Relaxed structures: P42/mnm IrO2(100) on P42/mnm RuO2(100)

1 cell of IrO2(100) on 1 of RuO2(100), with [001] along [001]; the film is strained by +0.0% and −1.5% in the plane and +1.1% along its normal. The learned potential PET-MAD placed the film on the substrate, for up to three pairs of terminations. DFT then relaxed up to 6 Å on each side of the interface, with the rest of the substrate held and the rest of the film rigid, and the same atoms of each slab alone.

The interface (6 Ir, 24 O and 6 Ru atoms), relaxed in r2SCAN+rVV10:
36
Lattice="3.1103 0 0 0 4.4686 0 0 0 40.32" pbc="T T F"
O 3.109 1.589 6.804
Ru 1.554 2.157 7.732
O 0.001 3.132 8.577
O 1.555 0.871 9.104
Ru 0 0.006 9.973
O 1.556 3.604 10.841
O 0.001 1.369 11.352
Ru 1.555 2.234 12.216
O 0 3.104 13.085
O 1.555 0.869 13.581
Ru 0 0 14.445
O 1.555 3.597 15.313
O 0 1.363 15.814
Ru 1.555 2.236 16.676
O 0 3.108 17.545
O 1.555 0.867 18.044
Ru 3.11 4.455 18.898
O 1.555 3.595 19.769
O 3.11 1.368 20.289
Ir 1.555 2.245 21.147
O 3.11 3.106 22.021
O 1.555 0.875 22.555
Ir 0 0 23.415
O 1.555 3.593 24.27
O 0 1.356 24.826
Ir 1.555 2.242 25.677
O 0 3.14 26.51
O 1.556 0.905 27.11
Ir 0.001 4.465 27.94
O 1.555 3.57 28.794
O 3.109 1.337 29.364
Ir 1.554 2.236 30.219
O 3.109 3.145 31.06
O 1.551 0.906 31.64
Ir 3.106 4.434 32.484
O 1.551 3.897 33.503

The slab of P42/mnm RuO2(100) alone (12 O and 6 Ru atoms), relaxed in r2SCAN+rVV10:
18
Lattice="3.1103 0 0 0 4.4686 0 0 0 26.88" pbc="T T F"
O 3.109 1.589 6.914
Ru 1.554 2.157 7.842
O 0.001 3.132 8.688
O 1.555 0.871 9.215
Ru 0 0.006 10.084
O 1.556 3.604 10.952
O 0.001 1.369 11.463
Ru 1.555 2.234 12.327
O 0 3.104 13.196
O 1.555 0.869 13.692
Ru 0 4.463 14.552
O 1.555 3.592 15.419
O 0 1.361 15.931
Ru 1.555 2.247 16.794
O 0 3.114 17.661
O 1.555 0.917 18.183
Ru 0 4.405 19.034
O 1.555 3.877 19.982

The strained slab of P42/mnm IrO2(100) alone (6 Ir and 12 O atoms), relaxed in r2SCAN+rVV10:
18
Lattice="3.1103 0 0 0 4.4686 0 0 0 26.88" pbc="T T F"
O 3.109 1.488 6.87
Ir 1.554 2.211 7.777
O 3.109 3.185 8.576
O 1.554 0.985 9.273
Ir 3.109 0.004 10.032
O 1.554 3.564 10.873
O 3.109 1.339 11.479
Ir 1.554 2.24 12.311
O 3.109 3.144 13.141
O 1.555 0.909 13.741
Ir 3.11 0.001 14.571
O 1.554 3.574 15.425
O 3.108 1.341 15.995
Ir 1.553 2.239 16.85
O 3.108 3.149 17.691
O 1.55 0.91 18.271
Ir 3.105 4.438 19.115
O 1.55 3.901 20.134
